Relaxed structures: AlAs0.625P0.375/GaP0.25Sb0.75 on In0.25Ga0.75As(001)

Each layer is strained to the substrate's lattice, and an alloy is one quasirandom cell.

Bulk AlAs0.625P0.375, strained in its (001) plane (AlAs0.625P0.375), relaxed in r2SCAN+rVV10:
{"group": "Pm", "cell": {"a": 8.146, "b": 8.146, "c": 10.821, "beta": 90.0}, "sites": [["Al", "1a", 0.5005, 0, 0.5713], ["Al", "1a", 0.506, 0, 0.0598], ["Al", "1a", 0.9937, 0, 0.0578], ["Al", "1a", 0.9997, 0, 0.565], ["Al", "1b", 0.5004, 0.5, 0.0557], ["Al", "1b", 0.506, 0.5, 0.5672], ["Al", "1b", 0.994, 0.5, 0.5608], ["Al", "1b", 0.9996, 0.5, 0.0537], ["Al", "2c", 0.2507, 0.2503, 0.3115], ["Al", "2c", 0.2558, 0.256, 0.8115], ["Al", "2c", 0.7444, 0.2504, 0.8155], ["Al", "2c", 0.7492, 0.2561, 0.3157], ["As", "1a", 0.2516, 0, 0.9351], ["As", "1a", 0.252, 0, 0.4399], ["As", "1a", 0.7481, 0, 0.4396], ["As", "1b", 0.2518, 0.5, 0.4402], ["As", "2c", 0.5018, 0.2518, 0.1853], ["As", "2c", 0.9981, 0.2518, 0.185], ["As", "2c", 0.9983, 0.2519, 0.6903], ["P", "1a", 0.7481, 0, 0.9348], ["P", "1b", 0.2519, 0.5, 0.9353], ["P", "1b", 0.7481, 0.5, 0.4399], ["P", "1b", 0.7482, 0.5, 0.9351], ["P", "2c", 0.5019, 0.2518, 0.6896]]}

Bulk GaP0.25Sb0.75, strained in its (001) plane (16 Ga, 4 P and 12 Sb atoms), relaxed in r2SCAN+rVV10:
32
Lattice="8.1459 0 0 0 8.1459 0 0 0 12.1769" pbc="T T T"
Ga 0.004 3.925 0.64
Ga 4.066 3.907 0.675
Ga 0.122 0.142 0.774
Ga 3.933 0.16 0.804
P 2.004 0.102 2.24
Sb 2.014 4.031 2.248
Sb 6.131 3.991 2.248
Sb 6.122 0.075 2.255
Ga 2.025 6.28 3.6
Ga 6.106 6.107 3.731
Ga 1.912 1.925 3.791
Ga 6.26 2.031 3.935
P 0.044 2.01 5.285
Sb 4.054 2.017 5.289
Sb 0.027 6.127 5.283
Sb 4.035 6.136 5.284
Ga 0.03 3.906 6.725
Ga 0.006 0.158 6.751
Ga 4.076 0.022 6.893
Ga 4.053 4.054 6.858
Sb 2.005 0.076 8.41
Sb 6.148 0.074 8.407
Sb 2.007 3.982 8.414
Sb 6.143 3.989 8.408
Ga 2.009 6.103 9.85
Ga 6.133 6.123 9.885
Ga 2.036 2.025 10.14
Ga 6.108 2.003 10.163
P 0.022 2.002 11.463
P 4.046 2.001 11.467
Sb 0.02 6.134 11.462
Sb 4.048 6.132 11.451

A superlattice of the two layers (24 Al, 17 As, 24 Ga, 13 P and 18 Sb atoms), relaxed in r2SCAN:
96
Lattice="8.1459 0 0 0 8.1459 0 0 0 34.5248" pbc="T T T"
Al 0.04 3.957 0.519
Al 0.009 0.104 0.588
Al 4.033 4.09 0.644
Al 4.074 8.132 0.722
As 6.137 4.07 1.939
As 2.009 0.002 2.047
As 6.145 0.006 2.033
As 2.006 4.066 2.013
Al 2.036 2.048 3.409
Al 6.111 2.064 3.381
Al 2.044 6.094 3.414
Al 6.105 6.084 3.386
P 4.08 6.085 4.705
As 4.08 2.058 4.767
As 8.14 2.061 4.78
As 8.141 6.086 4.782
Al 4.078 8.084 6.044
Al 4.075 4.133 6.12
Al 8.142 8.145 6.118
Al 8.145 4.076 6.194
P 2.058 4.092 7.449
P 6.089 4.091 7.449
As 2.059 8.13 7.457
As 6.087 8.13 7.459
Al 2.09 2.09 8.768
Al 6.056 2.088 8.762
Al 2.042 6.058 8.812
Al 6.103 6.06 8.806
P 4.077 2.062 10.1
As 8.141 2.059 10.101
P 4.077 6.087 10.094
P 8.14 6.085 10.091
Al 4.085 4.079 11.414
Al 4.075 8.143 11.351
Al 8.142 8.089 11.404
Al 8.132 4.129 11.466
As 2.055 4.097 12.796
As 2.057 8.125 12.75
As 6.086 8.126 12.764
As 6.087 4.097 12.86
Al 2.037 2.026 14.11
Al 6.103 1.999 14.165
Al 2.108 6.124 14.189
Al 6.033 6.155 14.24
As 0.024 1.998 15.505
As 4.042 2.003 15.519
As 0.024 6.156 15.497
P 4.044 6.149 15.595
Ga 0.006 4.088 16.809
Ga 4.06 4.089 16.849
Ga 0.121 8.141 16.962
Ga 3.941 8.145 16.987
P 2.009 0.027 18.414
Sb 6.125 0.01 18.44
Sb 2.009 4.076 18.421
Sb 6.131 4.052 18.412
Ga 2.021 6.27 19.831
Ga 1.922 1.915 19.903
Ga 6.26 2.034 20.043
Ga 6.106 6.098 19.974
P 0.045 2.008 21.407
Sb 4.058 2.017 21.42
Sb 0.03 6.122 21.499
Sb 4.029 6.133 21.497
Ga 0.008 0.177 22.91
Ga 0.032 3.881 22.888
Ga 4.048 4.032 23.026
Ga 4.078 0.044 23.059
Sb 2.005 0.084 24.571
Sb 6.151 0.088 24.567
Sb 2.004 3.969 24.58
Sb 6.142 3.983 24.566
Ga 2.009 6.102 26.005
Ga 6.136 6.126 26.034
Ga 2.035 2.022 26.306
Ga 6.107 2.008 26.324
P 0.02 2.002 27.616
P 4.047 2.002 27.619
Sb 0.019 6.135 27.619
Sb 4.052 6.128 27.608
Ga 0.002 3.919 28.968
Ga 4.069 3.897 29.009
Ga 0.117 0.149 29.103
Ga 3.935 0.167 29.13
P 2.001 0.119 30.558
Sb 6.122 0.091 30.583
Sb 2.011 4.021 30.572
Sb 6.134 3.969 30.582
Ga 2.023 6.289 31.881
Ga 6.103 6.106 32.021
Ga 1.907 1.925 32.14
Ga 6.271 2.023 32.301
Sb 0.032 6.136 33.549
Sb 4.047 2.005 33.639
Sb 4.026 6.146 33.551
P 0.054 2.001 33.674
